Relaxed structures from a DFT study of the reaction RuCp2 → C10H9Ru* + H* (dissociative adsorption) on Pt(111), with a quarter layer of O in fcc hollows (2×2)

They can include metastable forms and reference structures, such as a clean host or a free molecule. Learned potentials proposed many of the starting structures, and made any amorphous part.

A slab (O4Pt64), relaxed in r2SCAN+rVV10 with the first 32 atoms held:
68
Lattice="11.1024 0 0 -5.5512 9.615 0 0 0 27.5" pbc="T T F"
Pt 0 1.603 6
Pt 2.776 1.603 6
Pt 5.551 1.603 6
Pt 8.327 1.603 6
Pt -1.388 4.006 6
Pt 1.388 4.006 6
Pt 4.163 4.006 6
Pt 6.939 4.006 6
Pt -2.776 6.41 6
Pt 0 6.41 6
Pt 2.776 6.41 6
Pt 5.551 6.41 6
Pt -4.163 8.814 6
Pt -1.388 8.814 6
Pt 1.388 8.814 6
Pt 4.163 8.814 6
Pt 1.388 0.801 8.266
Pt 4.163 0.801 8.266
Pt 6.939 0.801 8.266
Pt 9.715 0.801 8.266
Pt 0 3.205 8.266
Pt 2.776 3.205 8.266
Pt 5.551 3.205 8.266
Pt 8.327 3.205 8.266
Pt -1.388 5.609 8.266
Pt 1.388 5.609 8.266
Pt 4.163 5.609 8.266
Pt 6.939 5.609 8.266
Pt -2.776 8.012 8.266
Pt 0 8.012 8.266
Pt 2.776 8.012 8.266
Pt 5.551 8.012 8.266
Pt 2.781 0.003 10.501
Pt 5.546 0.003 10.5
Pt 8.332 0.003 10.5
Pt 11.097 0.003 10.5
Pt 4.164 2.398 10.501
Pt 9.714 2.398 10.5
Pt 0.005 4.81 10.5
Pt 2.77 4.811 10.501
Pt 5.556 4.811 10.501
Pt 8.321 4.811 10.5
Pt 1.387 7.205 10.5
Pt 6.939 7.205 10.501
Pt 1.388 2.404 10.614
Pt 6.939 2.404 10.613
Pt -1.388 7.211 10.613
Pt 4.163 7.212 10.614
Pt -1.388 4.006 12.727
Pt 4.163 4.007 12.728
Pt -4.164 8.814 12.728
Pt 1.388 8.814 12.727
Pt 0.052 1.634 12.862
Pt 2.723 1.633 12.863
Pt 5.604 1.633 12.862
Pt 8.274 1.633 12.862
Pt 1.388 3.945 12.861
Pt 6.939 3.945 12.861
Pt -2.723 6.44 12.862
Pt -0.053 6.44 12.861
Pt 2.828 6.44 12.862
Pt 5.498 6.441 12.862
Pt -1.388 8.752 12.862
Pt 4.163 8.753 12.862
O 4.164 0.8 13.993
O 9.715 0.801 13.994
O 1.387 5.608 13.994
O 6.938 5.608 13.992

A slab (C10H10O4Pt64Ru), relaxed in r2SCAN+rVV10 with the first 32 atoms held:
89
Lattice="11.1024 0 0 -5.5512 9.615 0 0 0 27.5" pbc="T T F"
Pt 0 1.603 6
Pt 2.776 1.603 6
Pt 5.551 1.603 6
Pt 8.327 1.603 6
Pt -1.388 4.006 6
Pt 1.388 4.006 6
Pt 4.163 4.006 6
Pt 6.939 4.006 6
Pt -2.776 6.41 6
Pt 0 6.41 6
Pt 2.776 6.41 6
Pt 5.551 6.41 6
Pt -4.163 8.814 6
Pt -1.388 8.814 6
Pt 1.388 8.814 6
Pt 4.163 8.814 6
Pt 1.388 0.801 8.266
Pt 4.163 0.801 8.266
Pt 6.939 0.801 8.266
Pt 9.715 0.801 8.266
Pt 0 3.205 8.266
Pt 2.776 3.205 8.266
Pt 5.551 3.205 8.266
Pt 8.327 3.205 8.266
Pt -1.388 5.609 8.266
Pt 1.388 5.609 8.266
Pt 4.163 5.609 8.266
Pt 6.939 5.609 8.266
Pt -2.776 8.012 8.266
Pt 0 8.012 8.266
Pt 2.776 8.012 8.266
Pt 5.551 8.012 8.266
Pt 2.779 0.001 10.497
Pt 5.546 0.002 10.499
Pt 8.336 0.002 10.487
Pt 11.095 0.005 10.492
Pt -1.389 2.422 10.526
Pt 4.164 2.4 10.497
Pt -2.761 4.8 10.536
Pt -0.017 4.799 10.528
Pt 2.767 4.811 10.491
Pt 5.56 4.812 10.493
Pt 1.389 7.202 10.488
Pt 6.941 7.201 10.495
Pt 1.39 2.402 10.622
Pt 6.932 2.404 10.62
Pt -1.392 7.217 10.622
Pt 4.168 7.209 10.618
Pt 4.16 4.004 12.729
Pt -4.163 8.818 12.731
Pt 1.388 8.813 12.726
Pt 0.048 1.619 12.839
Pt 2.733 1.627 12.848
Pt 8.275 1.61 12.819
Pt 1.397 3.957 12.839
Pt -0.034 6.451 12.825
Pt 5.596 1.628 12.864
Pt -1.412 4.021 12.916
Pt 6.916 3.955 12.851
Pt 2.833 6.441 12.851
Pt 5.501 6.439 12.858
Pt -2.741 6.456 12.858
Pt 4.165 8.75 12.853
Pt -1.388 8.763 12.865
O 4.161 0.803 14.022
O 9.71 0.789 14.007
O 1.399 5.618 14.006
O 6.929 5.614 14.015
H -0.4 3.35 14.935
C -1.494 4.055 14.969
H 1.986 2.23 15.417
H 8.272 2.302 15.486
H -0.434 5.971 15.545
C 8.723 3.229 15.804
C -1.109 5.181 15.835
H 0.217 0.475 16.416
C 1.524 2.291 16.395
Ru -0.407 3.312 16.712
C 0.571 1.363 16.918
C 8.585 3.836 17.071
C -1.737 5.034 17.089
H 2.36 4.191 17.207
C 1.713 3.338 17.337
H 7.996 3.451 17.889
H -1.633 5.709 17.925
C 0.174 1.839 18.204
C 0.875 3.062 18.46
H -0.535 1.364 18.865
H 0.782 3.672 19.345

A slab (C10H10O4Pt64Ru), relaxed in r2SCAN+rVV10 with the first 32 atoms held:
89
Lattice="11.1024 0 0 -5.5512 9.615 0 0 0 27.5" pbc="T T F"
Pt 0 1.603 6
Pt 2.776 1.603 6
Pt 5.551 1.603 6
Pt 8.327 1.603 6
Pt -1.388 4.006 6
Pt 1.388 4.006 6
Pt 4.163 4.006 6
Pt 6.939 4.006 6
Pt -2.776 6.41 6
Pt 0 6.41 6
Pt 2.776 6.41 6
Pt 5.551 6.41 6
Pt -4.163 8.814 6
Pt -1.388 8.814 6
Pt 1.388 8.814 6
Pt 4.163 8.814 6
Pt 1.388 0.801 8.266
Pt 4.163 0.801 8.266
Pt 6.939 0.801 8.266
Pt 9.715 0.801 8.266
Pt 0 3.205 8.266
Pt 2.776 3.205 8.266
Pt 5.551 3.205 8.266
Pt 8.327 3.205 8.266
Pt -1.388 5.609 8.266
Pt 1.388 5.609 8.266
Pt 4.163 5.609 8.266
Pt 6.939 5.609 8.266
Pt -2.776 8.012 8.266
Pt 0 8.012 8.266
Pt 2.776 8.012 8.266
Pt 5.551 8.012 8.266
Pt 2.779 0.002 10.498
Pt 5.548 0.002 10.498
Pt 8.335 0.006 10.495
Pt 11.094 0.006 10.494
Pt -1.388 2.42 10.538
Pt 4.163 2.398 10.499
Pt -2.761 4.796 10.525
Pt -0.015 4.797 10.526
Pt 2.768 4.813 10.488
Pt 5.558 4.813 10.488
Pt 1.387 7.202 10.491
Pt 6.939 7.202 10.49
Pt 1.391 2.396 10.622
Pt 6.936 2.396 10.622
Pt -1.387 7.215 10.62
Pt 4.163 7.216 10.617
Pt 4.163 4.005 12.726
Pt -4.16 8.811 12.731
Pt 1.384 8.811 12.732
Pt 1.406 3.955 12.82
Pt 6.919 3.955 12.822
Pt -2.739 6.442 12.831
Pt -0.039 6.442 12.836
Pt 0.056 1.609 12.856
Pt 2.732 1.626 12.865
Pt 5.595 1.626 12.865
Pt 8.27 1.609 12.858
Pt -1.39 3.977 12.917
Pt 2.831 6.444 12.851
Pt 5.495 6.444 12.851
Pt -1.387 8.762 12.855
Pt 4.163 8.756 12.858
O 4.163 0.796 14.025
O 9.715 0.789 14.017
O 1.401 5.612 14.004
O 6.926 5.613 14.003
H -1.371 5.214 14.906
C -1.388 3.913 14.973
H 0.804 3.73 15.512
H 7.524 3.806 15.537
H -2.357 7.751 15.514
C -0.224 3.624 15.823
C 8.551 3.662 15.836
H 0.305 7.517 15.848
C -1.866 7.389 16.408
C -0.446 7.258 16.581
Ru -1.35 5.272 16.681
C -0.674 3.214 17.097
C 9 3.237 17.105
C -2.506 6.927 17.587
H -3.571 6.884 17.751
H -0.04 2.941 17.927
H 8.367 2.987 17.942
C -0.217 6.717 17.877
H 0.746 6.493 18.309
C -1.489 6.501 18.494
H -1.653 6.079 19.474

A slab (C10H10O4Pt64Ru), relaxed in r2SCAN+rVV10 with the first 32 atoms held:
89
Lattice="11.1024 0 0 -5.5512 9.615 0 0 0 27.5" pbc="T T F"
Pt 0 1.603 6
Pt 2.776 1.603 6
Pt 5.551 1.603 6
Pt 8.327 1.603 6
Pt -1.388 4.006 6
Pt 1.388 4.006 6
Pt 4.163 4.006 6
Pt 6.939 4.006 6
Pt -2.776 6.41 6
Pt 0 6.41 6
Pt 2.776 6.41 6
Pt 5.551 6.41 6
Pt -4.163 8.814 6
Pt -1.388 8.814 6
Pt 1.388 8.814 6
Pt 4.163 8.814 6
Pt 1.388 0.801 8.266
Pt 4.163 0.801 8.266
Pt 6.939 0.801 8.266
Pt 9.715 0.801 8.266
Pt 0 3.205 8.266
Pt 2.776 3.205 8.266
Pt 5.551 3.205 8.266
Pt 8.327 3.205 8.266
Pt -1.388 5.609 8.266
Pt 1.388 5.609 8.266
Pt 4.163 5.609 8.266
Pt 6.939 5.609 8.266
Pt -2.776 8.012 8.266
Pt 0 8.012 8.266
Pt 2.776 8.012 8.266
Pt 5.551 8.012 8.266
Pt 2.781 0.002 10.503
Pt 5.545 0.002 10.502
Pt 8.331 0.003 10.499
Pt 11.099 0.004 10.5
Pt 4.163 2.397 10.502
Pt 9.715 2.397 10.498
Pt 0.006 4.811 10.499
Pt 2.771 4.81 10.5
Pt 5.556 4.81 10.5
Pt 8.321 4.811 10.499
Pt 1.388 7.206 10.501
Pt 6.94 7.206 10.501
Pt 1.391 2.403 10.615
Pt 6.935 2.401 10.613
Pt -1.387 7.213 10.616
Pt 4.163 7.212 10.611
Pt -1.387 4.006 12.724
Pt 4.164 4.009 12.732
Pt -4.166 8.812 12.736
Pt 1.391 8.811 12.734
Pt 0.056 1.636 12.858
Pt 2.725 1.631 12.866
Pt 5.601 1.629 12.866
Pt 8.271 1.634 12.855
Pt 1.39 3.944 12.859
Pt 6.938 3.939 12.857
Pt -2.72 6.441 12.86
Pt -0.053 6.441 12.86
Pt 2.827 6.44 12.858
Pt 5.501 6.44 12.855
Pt -1.388 8.754 12.867
Pt 4.164 8.759 12.853
O 4.163 0.8 14.006
O 9.714 0.817 13.99
O 1.382 5.603 13.997
O 6.946 5.598 13.989
H 4.543 5.168 16.114
C 4.459 6.245 16.148
H 2.244 6.582 16.126
H 6.596 6.913 16.179
C 3.241 6.994 16.153
C 5.548 7.171 16.183
C 3.579 8.382 16.185
C 5.004 8.491 16.205
H 2.883 9.207 16.183
H 5.567 9.412 16.217
Ru 4.345 7.416 17.987
H 4.359 5.082 19.743
C 4.342 6.16 19.77
H 2.153 6.634 19.753
H 6.516 6.7 19.807
C 3.174 6.982 19.776
C 5.485 7.018 19.803
C 3.594 8.347 19.812
C 5.023 8.369 19.829
H 2.947 9.21 19.822
H 5.643 9.251 19.852

A slab (C10H10O4Pt64Ru), relaxed in r2SCAN+rVV10 with the first 32 atoms held:
89
Lattice="11.1024 0 0 -5.5512 9.615 0 0 0 27.5" pbc="T T F"
Pt 0 1.602 6
Pt 2.776 1.602 6
Pt 5.551 1.602 6
Pt 8.327 1.602 6
Pt -1.388 4.006 6
Pt 1.388 4.006 6
Pt 4.163 4.006 6
Pt 6.939 4.006 6
Pt -2.776 6.41 6
Pt 0 6.41 6
Pt 2.776 6.41 6
Pt 5.551 6.41 6
Pt -4.163 8.814 6
Pt -1.388 8.814 6
Pt 1.388 8.814 6
Pt 4.163 8.814 6
Pt 1.388 0.801 8.266
Pt 4.163 0.801 8.266
Pt 6.939 0.801 8.266
Pt 9.715 0.801 8.266
Pt 0 3.205 8.266
Pt 2.776 3.205 8.266
Pt 5.551 3.205 8.266
Pt 8.327 3.205 8.266
Pt -1.388 5.609 8.266
Pt 1.388 5.609 8.266
Pt 4.163 5.609 8.266
Pt 6.939 5.609 8.266
Pt -2.776 8.012 8.266
Pt 0 8.012 8.266
Pt 2.776 8.012 8.266
Pt 5.551 8.012 8.266
Pt 2.779 0.002 10.499
Pt 5.546 0.003 10.499
Pt 8.335 0.003 10.487
Pt 11.095 0.005 10.49
Pt -1.389 2.422 10.525
Pt 4.163 2.4 10.499
Pt -2.761 4.799 10.538
Pt -0.017 4.8 10.525
Pt 2.768 4.811 10.49
Pt 5.561 4.811 10.494
Pt 1.39 7.202 10.487
Pt 6.941 7.201 10.494
Pt 1.392 2.401 10.62
Pt 6.931 2.405 10.622
Pt -1.393 7.218 10.622
Pt 4.168 7.208 10.617
Pt 4.159 4.004 12.731
Pt -4.164 8.818 12.731
Pt 1.387 8.814 12.725
Pt 0.047 1.619 12.832
Pt 8.273 1.611 12.821
Pt 1.397 3.957 12.832
Pt -0.034 6.452 12.82
Pt 2.73 1.629 12.858
Pt 5.593 1.628 12.865
Pt -1.413 4.021 12.917
Pt 6.917 3.954 12.857
Pt 2.833 6.44 12.851
Pt 5.502 6.439 12.858
Pt -2.742 6.456 12.857
Pt 4.165 8.748 12.85
Pt -1.389 8.764 12.865
O 4.159 0.803 14.025
O 9.712 0.787 14.003
O 1.398 5.618 14.003
O 6.929 5.614 14.016
H -0.327 3.41 14.903
C -1.462 4.052 14.972
H 8.44 2.215 15.528
H -0.507 6.03 15.521
H 2.453 3.379 15.639
H 1.124 1.036 15.654
C 8.836 3.171 15.831
C -1.121 5.198 15.828
C 1.163 1.741 16.473
C 1.872 2.991 16.465
Ru -0.272 3.382 16.676
C 8.698 3.768 17.103
C -1.701 5.012 17.101
C 0.512 1.612 17.729
C 1.656 3.627 17.717
H 8.162 3.344 17.939
H -1.613 5.692 17.935
H -0.113 0.789 18.036
H 2.044 4.589 18.012
C 0.806 2.783 18.495
H 0.437 2.998 19.486

A slab (C10H10O4Pt64Ru), relaxed in r2SCAN+rVV10 with the first 32 atoms held:
89
Lattice="11.1024 0 0 -5.5512 9.615 0 0 0 27.5" pbc="T T F"
Pt 0 1.603 6
Pt 2.776 1.603 6
Pt 5.551 1.603 6
Pt 8.327 1.603 6
Pt -1.388 4.006 6
Pt 1.388 4.006 6
Pt 4.163 4.006 6
Pt 6.939 4.006 6
Pt -2.776 6.41 6
Pt 0 6.41 6
Pt 2.776 6.41 6
Pt 5.551 6.41 6
Pt -4.163 8.814 6
Pt -1.388 8.814 6
Pt 1.388 8.814 6
Pt 4.163 8.814 6
Pt 1.388 0.801 8.266
Pt 4.163 0.801 8.266
Pt 6.939 0.801 8.266
Pt 9.715 0.801 8.266
Pt 0 3.205 8.266
Pt 2.776 3.205 8.266
Pt 5.551 3.205 8.266
Pt 8.327 3.205 8.266
Pt -1.388 5.609 8.266
Pt 1.388 5.609 8.266
Pt 4.163 5.609 8.266
Pt 6.939 5.609 8.266
Pt -2.776 8.012 8.266
Pt 0 8.012 8.266
Pt 2.776 8.012 8.266
Pt 5.551 8.012 8.266
Pt 0.013 0.012 10.534
Pt 2.751 0.001 10.541
Pt 4.163 2.401 10.485
Pt 6.936 2.35 10.542
Pt 9.712 2.401 10.491
Pt -2.775 4.83 10.469
Pt 0.004 4.822 10.5
Pt 2.769 4.822 10.5
Pt 5.551 4.834 10.47
Pt 1.389 7.209 10.505
Pt -4.168 7.254 10.539
Pt -0.027 9.602 10.497
Pt 2.787 9.605 10.492
Pt 1.384 2.424 10.615
Pt -1.404 7.219 10.659
Pt 4.177 7.217 10.664
Pt -1.407 4.041 12.729
Pt 4.181 4.043 12.725
Pt 6.935 3.991 12.678
Pt 1.376 8.833 12.732
Pt 2.747 1.678 12.818
Pt 5.616 1.67 12.837
Pt 8.254 1.675 12.842
Pt -2.774 6.449 12.842
Pt 4.133 8.81 12.838
Pt 0.025 1.688 12.85
Pt 1.388 3.986 12.865
Pt -0.054 6.456 12.86
Pt 2.832 6.459 12.872
Pt 5.547 6.455 12.869
Pt -1.388 8.794 12.871
Pt -4.187 8.893 12.985
O 4.188 0.855 13.994
O 9.679 0.861 13.996
O 1.387 5.639 14.021
O 6.957 5.991 14.375
C -4.427 9.136 14.965
H 7.047 6.713 15.055
H -1.46 6.41 15.32
H 2.411 1.297 15.476
H 5.107 7.599 15.489
C 1.676 0.571 15.784
C 5.741 8.415 15.804
C -1.702 6.836 16.284
H -0.471 8.7 16.31
Ru -3.349 8.273 16.657
C -1.171 8.047 16.81
C 1.098 0.486 17.084
H 7.946 5.361 17.129
C 5.737 9.006 17.099
C -2.603 6.28 17.243
H 1.329 1.13 17.919
H 5.144 8.681 17.94
C -1.731 8.234 18.111
C -2.614 7.142 18.379
H -1.529 9.062 18.774
H -3.19 6.999 19.281

A slab (C10H10O4Pt64Ru), relaxed in r2SCAN+rVV10 with the first 32 atoms held:
89
Lattice="11.1024 0 0 -5.5512 9.615 0 0 0 27.5" pbc="T T F"
Pt 0 1.603 6
Pt 2.776 1.603 6
Pt 5.551 1.603 6
Pt 8.327 1.603 6
Pt -1.388 4.006 6
Pt 1.388 4.006 6
Pt 4.163 4.006 6
Pt 6.939 4.006 6
Pt -2.776 6.41 6
Pt 0 6.41 6
Pt 2.776 6.41 6
Pt 5.551 6.41 6
Pt -4.163 8.814 6
Pt -1.388 8.814 6
Pt 1.388 8.814 6
Pt 4.163 8.814 6
Pt 1.388 0.801 8.266
Pt 4.163 0.801 8.266
Pt 6.939 0.801 8.266
Pt 9.715 0.801 8.266
Pt 0 3.205 8.266
Pt 2.776 3.205 8.266
Pt 5.551 3.205 8.266
Pt 8.327 3.205 8.266
Pt -1.388 5.609 8.266
Pt 1.388 5.609 8.266
Pt 4.163 5.609 8.266
Pt 6.939 5.609 8.266
Pt -2.776 8.012 8.266
Pt 0 8.012 8.266
Pt 2.776 8.012 8.266
Pt 5.551 8.012 8.266
Pt 0.025 0.001 10.541
Pt 2.763 0.011 10.534
Pt -1.387 2.401 10.486
Pt 4.166 2.4 10.491
Pt 6.942 2.351 10.542
Pt -2.775 4.834 10.471
Pt 0.006 4.822 10.5
Pt 2.77 4.822 10.499
Pt 5.551 4.83 10.469
Pt 1.386 7.21 10.505
Pt -4.159 7.254 10.539
Pt -0.011 9.605 10.492
Pt 2.802 9.602 10.497
Pt 1.391 2.423 10.615
Pt -1.402 7.217 10.666
Pt 4.179 7.219 10.658
Pt -1.406 4.043 12.725
Pt 4.182 4.04 12.727
Pt 6.943 3.993 12.678
Pt 1.399 8.833 12.733
Pt 0.028 1.677 12.818
Pt 2.751 1.687 12.849
Pt 5.624 1.675 12.842
Pt 8.263 1.67 12.838
Pt 5.548 6.448 12.843
Pt -1.357 8.81 12.84
Pt 1.387 3.985 12.865
Pt -2.773 6.455 12.872
Pt -0.057 6.459 12.873
Pt 2.829 6.456 12.857
Pt 4.164 8.795 12.868
Pt -4.139 8.893 12.986
O 4.199 0.861 13.997
O 9.691 0.854 13.996
O 1.389 5.638 14.021
O 6.914 5.996 14.378
C -3.892 9.136 14.965
H 6.823 6.722 15.054
H 4.162 6.522 15.301
H 0.391 1.312 15.472
H -2.341 7.583 15.494
C 1.12 0.58 15.781
C -2.965 8.407 15.807
C 4.435 6.909 16.274
H 3.259 8.807 16.387
Ru 6.124 8.29 16.659
C 3.947 8.116 16.852
H 5.866 5.369 17.04
C 1.696 0.492 17.082
C -2.955 9.002 17.1
C 5.34 6.298 17.195
H 1.471 1.141 17.915
H -2.368 8.671 17.943
C 4.538 8.245 18.147
C 5.398 7.122 18.359
H 4.374 9.056 18.84
H 5.99 6.933 19.241

A slab (C10H10O4Pt64Ru), relaxed in r2SCAN+rVV10 with the first 32 atoms held:
89
Lattice="11.1024 0 0 -5.5512 9.615 0 0 0 27.5" pbc="T T F"
Pt 0 1.603 6
Pt 2.776 1.603 6
Pt 5.551 1.603 6
Pt 8.327 1.603 6
Pt -1.388 4.006 6
Pt 1.388 4.006 6
Pt 4.163 4.006 6
Pt 6.939 4.006 6
Pt -2.776 6.41 6
Pt 0 6.41 6
Pt 2.776 6.41 6
Pt 5.551 6.41 6
Pt -4.163 8.814 6
Pt -1.388 8.814 6
Pt 1.388 8.814 6
Pt 4.163 8.814 6
Pt 1.388 0.801 8.266
Pt 4.163 0.801 8.266
Pt 6.939 0.801 8.266
Pt 9.715 0.801 8.266
Pt 0 3.205 8.266
Pt 2.776 3.205 8.266
Pt 5.551 3.205 8.266
Pt 8.327 3.205 8.266
Pt -1.388 5.609 8.266
Pt 1.388 5.609 8.266
Pt 4.163 5.609 8.266
Pt 6.939 5.609 8.266
Pt -2.776 8.012 8.266
Pt 0 8.012 8.266
Pt 2.776 8.012 8.266
Pt 5.551 8.012 8.266
Pt 5.539 0.004 10.502
Pt 8.325 0 10.485
Pt -1.37 2.377 10.483
Pt 4.18 2.408 10.504
Pt -2.764 4.806 10.487
Pt 0.033 4.804 10.482
Pt 2.793 4.796 10.49
Pt 1.378 7.21 10.479
Pt 6.937 7.19 10.545
Pt -5.538 9.61 10.493
Pt -2.765 9.61 10.501
Pt 1.415 2.391 10.62
Pt 6.939 2.416 10.641
Pt 5.573 4.839 10.563
Pt 4.162 7.216 10.58
Pt -1.405 7.203 10.655
Pt -1.294 3.953 12.671
Pt -4.13 8.779 12.738
Pt 1.387 8.807 12.728
Pt 8.31 1.589 12.838
Pt 4.228 4.014 12.764
Pt -0.011 6.43 12.838
Pt 2.826 6.429 12.751
Pt 4.166 8.755 12.785
Pt 0.103 1.597 12.867
Pt 2.775 1.613 12.868
Pt 5.626 1.628 12.86
Pt 1.449 3.925 12.867
Pt 7.03 3.961 12.868
Pt -2.715 6.353 12.908
Pt -1.381 8.73 12.878
Pt 5.543 6.431 13.011
O 4.201 0.782 14.024
O 9.755 0.779 13.998
O 1.424 5.593 13.994
O 7.852 5.041 14.46
H 7.115 5.356 15.044
C 5.341 6.845 14.962
H 6.168 2.942 15.377
H 3.139 6.555 15.371
H -3.69 7.493 15.576
C 4.11 6.869 15.719
C 6.375 7.345 15.842
C 5.932 3.376 16.339
H 3.704 3.211 16.41
Ru 5.493 5.519 16.685
C 4.624 3.515 16.887
C 4.393 7.368 17.024
H 7.943 3.94 17.14
C 5.788 7.652 17.103
C 6.873 3.905 17.275
H 3.676 7.487 17.822
H 6.312 8.033 17.967
C 4.756 4.118 18.176
C 6.146 4.358 18.416
H 3.946 4.36 18.847
H 6.569 4.806 19.302

A slab (C10H10O4Pt64Ru), relaxed in r2SCAN+rVV10 with the first 32 atoms held:
89
Lattice="11.1024 0 0 -5.5512 9.615 0 0 0 27.5" pbc="T T F"
Pt 0 1.602 6
Pt 2.776 1.602 6
Pt 5.551 1.602 6
Pt 8.327 1.602 6
Pt -1.388 4.006 6
Pt 1.388 4.006 6
Pt 4.163 4.006 6
Pt 6.939 4.006 6
Pt -2.776 6.41 6
Pt 0 6.41 6
Pt 2.776 6.41 6
Pt 5.551 6.41 6
Pt -4.163 8.814 6
Pt -1.388 8.814 6
Pt 1.388 8.814 6
Pt 4.163 8.814 6
Pt 1.388 0.801 8.266
Pt 4.163 0.801 8.266
Pt 6.939 0.801 8.266
Pt 9.715 0.801 8.266
Pt 0 3.205 8.266
Pt 2.776 3.205 8.266
Pt 5.551 3.205 8.266
Pt 8.327 3.205 8.266
Pt -1.388 5.609 8.266
Pt 1.388 5.609 8.266
Pt 4.163 5.609 8.266
Pt 6.939 5.609 8.266
Pt -2.776 8.012 8.266
Pt 0 8.012 8.266
Pt 2.776 8.012 8.266
Pt 5.551 8.012 8.266
Pt 5.527 0.005 10.488
Pt -1.362 2.392 10.49
Pt 0.015 4.811 10.493
Pt 2.774 4.794 10.495
Pt 5.566 4.797 10.467
Pt -2.757 4.855 10.51
Pt 1.362 7.214 10.475
Pt -5.515 9.582 10.542
Pt -2.79 9.591 10.529
Pt 2.796 9.611 10.491
Pt 1.397 2.383 10.62
Pt 4.169 2.428 10.555
Pt 6.967 2.357 10.558
Pt -1.404 7.214 10.642
Pt 4.138 7.218 10.575
Pt 6.921 7.189 10.608
Pt -1.357 4.001 12.725
Pt 7.042 4.009 12.734
Pt 2.778 6.443 12.743
Pt 1.403 8.822 12.724
Pt 8.324 1.633 12.841
Pt 4.231 3.949 12.777
Pt 5.655 6.328 12.798
Pt -0.07 6.441 12.838
Pt 4.17 8.718 12.818
Pt -1.351 8.754 12.81
Pt 0.076 1.594 12.863
Pt 2.756 1.599 12.864
Pt 5.699 1.637 12.86
Pt 1.404 3.927 12.857
Pt -4.139 8.745 12.968
Pt -2.76 6.367 13.151
O 4.244 0.81 13.983
O 9.738 0.762 14.001
O 1.391 5.597 13.982
O 4.735 5.168 14.46
H 5.518 4.748 14.853
C -4.064 8.463 14.9
H -0.812 4.968 15.084
H 7.892 3.734 15.197
H 5.133 7.338 15.323
H -2.114 9.384 15.532
C 6.049 7.773 15.691
C -3.01 8.851 15.803
C 8.286 4.411 15.944
C -1.536 5.066 15.878
Ru -3.152 6.649 16.048
C -1.359 5.822 17.056
C 6.444 7.826 17.053
C -3.398 8.5 17.123
C 7.677 4.762 17.169
H -0.497 6.424 17.297
H 6.712 4.429 17.52
C -2.534 5.647 17.856
H 5.887 7.423 17.886
H -2.829 8.698 18.019
H -2.714 6.098 18.82
